Relaxed structures: Fm-3m RbH(100) on F-43m InSb(100)

5 cells of RbH(100) on 4 of InSb(100), with [031] along [01-1]; the film is strained by −2.1% and −2.1% in the plane and +0.5% along its normal. The learned potential PET-MAD placed the film on the substrate, for up to three pairs of terminations. DFT then relaxed up to 6 Å on each side of the interface, with the rest of the substrate held and the rest of the film rigid, and the same atoms of each slab alone.

The interface (35 H, 28 In, 35 Rb and 28 Sb atoms), relaxed in r2SCAN+rVV10:
126
Lattice="0 9.2313 0 -9.2313 0 0 0 0 56" pbc="T T F"
Sb -4.215 2.307 7.433
Sb -0.364 2.307 7.431
Sb -8.83 6.923 7.433
Sb -4.979 6.922 7.431
In -6.904 2.287 7.456
In -2.288 6.902 7.456
In -9.229 4.613 9.126
In -4.61 4.614 9.128
In -9.226 9.23 9.128
In -4.613 9.229 9.126
Sb -6.919 0.013 10.785
Sb -6.92 4.602 10.782
Sb -2.303 4.629 10.785
Sb -2.304 9.218 10.782
In -6.923 2.308 12.398
In -2.308 2.308 12.398
In -6.923 6.923 12.398
In -2.308 6.923 12.398
Sb -4.616 2.308 14.03
Sb 0 2.308 14.03
Sb -4.616 6.923 14.03
Sb 0 6.923 14.03
In -4.616 0 15.662
In 0 0 15.662
In -4.616 4.616 15.662
In 0 4.616 15.662
Sb -6.923 0 17.294
Sb -2.308 0 17.294
Sb -6.923 4.616 17.294
Sb -2.308 4.616 17.294
In -6.923 2.308 18.926
In -2.308 2.308 18.926
In -6.923 6.923 18.926
In -2.308 6.923 18.926
Sb -4.616 2.308 20.558
Sb 0 2.308 20.558
Sb -4.616 6.923 20.558
Sb 0 6.923 20.558
In -4.616 0 22.19
In 0 0 22.19
In -4.616 4.616 22.19
In 0 4.616 22.19
Sb -6.937 4.639 23.806
Sb -2.292 4.665 23.825
Sb -6.917 9.195 23.801
Sb -2.317 9.205 23.826
In -6.924 2.299 25.38
In -2.275 2.321 25.392
In -6.929 6.919 25.494
In -2.321 6.935 25.539
Sb -4.585 2.738 27.015
Sb -9.212 1.907 27.079
Sb -4.656 6.721 27.242
Sb -9.227 7.205 27.239
In -5.238 0.179 27.762
In -8.708 4.524 27.821
H -6.045 0.378 29.428
H -7.798 4.546 29.511
Rb -2.274 0.149 29.705
Rb -4.379 4.185 30.236
Rb -6.714 7.179 30.373
Rb -8.297 1.837 30.573
H -1.78 3.004 30.748
Rb -1.181 5.906 30.706
H -3.789 6.918 30.929
H -9.182 8.446 31.014
H -4.8 3.787 33.316
Rb -5.554 0.941 33.568
H -8.274 2.015 33.59
Rb -1.938 2.861 33.559
H -0.975 5.65 33.643
H -6.576 7.461 33.601
Rb -7.487 4.751 33.735
Rb -3.761 6.646 33.658
Rb -0.127 8.492 33.72
H -2.867 0.173 33.812
Rb -2.848 0.126 36.637
H -5.618 1.049 36.637
Rb -8.387 1.972 36.637
H -1.925 2.896 36.637
Rb -4.694 3.819 36.637
H -7.464 4.742 36.637
Rb -1.002 5.665 36.637
H -3.771 6.588 36.637
Rb -6.541 7.511 36.637
H -0.079 8.434 36.637
H -2.848 0.126 39.632
Rb -5.618 1.049 39.632
H -8.387 1.972 39.632
Rb -1.925 2.896 39.632
H -4.694 3.819 39.632
Rb -7.464 4.742 39.632
H -1.002 5.665 39.632
Rb -3.771 6.588 39.632
H -6.541 7.511 39.632
Rb -0.079 8.434 39.632
Rb -2.848 0.126 42.626
H -5.618 1.049 42.626
Rb -8.387 1.972 42.626
H -1.925 2.896 42.626
Rb -4.694 3.819 42.626
H -7.464 4.742 42.626
Rb -1.002 5.665 42.626
H -3.771 6.588 42.626
Rb -6.541 7.511 42.626
H -0.079 8.434 42.626
H -2.848 0.128 45.633
Rb -5.607 1.057 45.619
H -8.387 1.974 45.633
Rb -1.915 2.904 45.619
H -4.695 3.821 45.633
Rb -7.454 4.75 45.619
H -1.002 5.667 45.633
Rb -3.761 6.596 45.619
H -6.541 7.513 45.633
Rb -0.069 8.442 45.619
H -5.624 1.044 48.534
H -1.932 2.891 48.534
H -7.471 4.737 48.534
H -3.778 6.583 48.534
H -0.085 8.43 48.534
Rb -2.85 0.125 48.613
Rb -8.389 1.971 48.613
Rb -4.696 3.817 48.613
Rb -1.004 5.663 48.613
Rb -6.542 7.51 48.613

The strained slab of Fm-3m RbH(100) alone (35 H and 35 Rb atoms), relaxed in r2SCAN+rVV10:
70
Lattice="0 9.2313 0 -9.2313 0 0 0 0 32" pbc="T T F"
Rb -2.85 0.123 7.028
Rb -8.386 1.976 7.038
Rb -4.693 3.813 7.026
Rb -1 5.665 7.021
Rb -6.547 7.515 7.017
H -5.62 1.038 7.115
H -1.926 2.888 7.108
H -7.462 4.734 7.11
H -3.779 6.574 7.105
H -0.088 8.434 7.102
H -2.853 0.143 10.016
Rb -5.617 1.055 10.041
H -8.389 1.987 10.018
Rb -1.93 2.918 10.032
H -4.699 3.833 10.016
Rb -7.456 4.761 10.032
H -1.006 5.683 9.999
Rb -3.784 6.6 10.029
H -6.549 7.527 10
Rb -0.081 8.455 10.029
Rb -2.849 0.134 13.007
H -5.619 1.057 13.007
Rb -8.388 1.98 13.007
H -1.926 2.903 13.007
Rb -4.695 3.827 13.007
H -7.465 4.75 13.007
Rb -1.003 5.673 13.007
H -3.772 6.596 13.007
Rb -6.542 7.519 13.007
H -0.08 8.442 13.007
H -2.849 0.134 16.002
Rb -5.619 1.057 16.002
H -8.388 1.98 16.002
Rb -1.926 2.903 16.002
H -4.695 3.827 16.002
Rb -7.465 4.75 16.002
H -1.003 5.673 16.002
Rb -3.772 6.596 16.002
H -6.542 7.519 16.002
Rb -0.08 8.442 16.002
Rb -2.849 0.134 18.997
H -5.619 1.057 18.997
Rb -8.388 1.98 18.997
H -1.926 2.903 18.997
Rb -4.695 3.827 18.997
H -7.465 4.75 18.997
Rb -1.003 5.673 18.997
H -3.772 6.596 18.997
Rb -6.542 7.519 18.997
H -0.08 8.442 18.997
H -2.849 0.136 22.003
Rb -5.608 1.065 21.989
H -8.388 1.982 22.003
Rb -1.916 2.912 21.989
H -4.695 3.828 22.003
Rb -7.455 4.758 21.989
H -1.003 5.675 22.003
Rb -3.762 6.604 21.989
H -6.542 7.521 22.003
Rb -0.07 8.45 21.989
H -5.625 1.052 24.904
H -1.933 2.899 24.904
H -7.471 4.745 24.904
H -3.779 6.591 24.904
H -0.086 8.437 24.904
Rb -2.85 0.133 24.983
Rb -8.389 1.979 24.983
Rb -4.697 3.825 24.983
Rb -1.004 5.671 24.983
Rb -6.543 7.518 24.983

The interface (35 H, 28 In, 35 Rb and 28 Sb atoms), relaxed in r2SCAN+rVV10:
126
Lattice="0 9.2313 0 -9.2313 0 0 0 0 60.48" pbc="T T F"
Sb -9.226 2.305 7.851
Sb -4.61 6.92 7.851
In -9.227 0.554 9.958
In -9.225 4.045 9.962
In -4.611 5.17 9.958
In -4.609 8.661 9.962
Sb -6.917 0.003 11.487
Sb -2.305 0.004 11.489
Sb -6.92 4.62 11.489
Sb -2.301 4.619 11.487
In -6.903 2.314 13.147
In -2.329 2.313 13.146
In -6.944 6.929 13.146
In -2.288 6.929 13.147
Sb -4.616 2.308 14.769
Sb 0 2.308 14.769
Sb -4.616 6.923 14.769
Sb 0 6.923 14.769
In -4.616 0 16.401
In 0 0 16.401
In -4.616 4.616 16.401
In 0 4.616 16.401
Sb -6.923 0 18.033
Sb -2.308 0 18.033
Sb -6.923 4.616 18.033
Sb -2.308 4.616 18.033
In -6.923 2.308 19.665
In -2.308 2.308 19.665
In -6.923 6.923 19.665
In -2.308 6.923 19.665
Sb -4.616 2.308 21.296
Sb 0 2.308 21.296
Sb -4.616 6.923 21.296
Sb 0 6.923 21.296
In -4.616 0 22.928
In 0 0 22.928
In -4.616 4.616 22.928
In 0 4.616 22.928
Sb -6.923 0 24.56
Sb -2.308 0 24.56
Sb -6.923 4.616 24.56
Sb -2.308 4.616 24.56
In -6.841 2.338 26.186
In -2.3 2.298 26.217
In -6.862 6.886 26.213
In -2.267 6.941 26.223
Sb -9.171 2.207 27.792
Sb -4.59 2.273 27.91
Sb -9.178 6.916 27.902
Sb -4.561 6.945 27.905
In -5.923 9.212 29.019
In -0.49 4.509 29.296
In -3.918 4.609 29.352
In -8.794 9.215 29.562
Sb -2.159 4.2 31.426
Sb -7.701 0.612 32.012
H -8.823 0.13 33.27
Rb -0.136 6.612 33.87
Rb -2.049 1.428 34.053
Rb -7.336 3.354 34.453
Rb -5.313 8.586 34.492
H -0.941 3.994 34.644
Rb -3.726 5.031 34.607
H -2.62 7.82 34.647
H -4.715 2.225 34.706
H -6.523 6.01 34.661
H -1.785 1.316 37.5
Rb -4.567 2.218 37.548
H -7.383 3.096 37.487
Rb -0.914 4.104 37.505
Rb -6.494 5.915 37.547
Rb -2.712 7.79 37.517
H -5.556 8.69 37.5
Rb -8.316 0.361 37.597
H -3.702 5.021 37.557
H -9.208 6.875 37.564
H -8.295 0.383 40.523
Rb -1.833 1.306 40.523
H -4.603 2.23 40.523
Rb -7.372 3.153 40.523
H -0.91 4.076 40.523
Rb -3.679 4.999 40.523
H -6.449 5.922 40.523
Rb -9.218 6.845 40.523
H -2.756 7.768 40.523
Rb -5.526 8.692 40.523
Rb -8.295 0.383 43.518
H -1.833 1.306 43.518
Rb -4.603 2.23 43.518
H -7.372 3.153 43.518
Rb -0.91 4.076 43.518
H -3.679 4.999 43.518
Rb -6.449 5.922 43.518
H -9.218 6.845 43.518
Rb -2.756 7.768 43.518
H -5.526 8.692 43.518
H -8.295 0.383 46.512
Rb -1.833 1.306 46.512
H -4.603 2.23 46.512
Rb -7.372 3.153 46.512
H -0.91 4.076 46.512
Rb -3.679 4.999 46.512
H -6.449 5.922 46.512
Rb -9.218 6.845 46.512
H -2.756 7.768 46.512
Rb -5.526 8.692 46.512
Rb -8.285 0.391 49.505
H -1.833 1.308 49.519
Rb -4.592 2.238 49.505
H -7.372 3.155 49.519
Rb -0.9 4.084 49.505
H -3.679 5.001 49.519
Rb -6.439 5.93 49.505
H -9.218 6.847 49.519
Rb -2.746 7.777 49.505
H -5.526 8.693 49.519
H -8.302 0.379 52.42
H -4.609 2.225 52.42
H -0.917 4.071 52.42
H -6.455 5.917 52.42
H -2.763 7.764 52.42
Rb -1.835 1.305 52.499
Rb -7.373 3.151 52.499
Rb -3.681 4.998 52.499
Rb -9.22 6.844 52.499
Rb -5.527 8.69 52.499
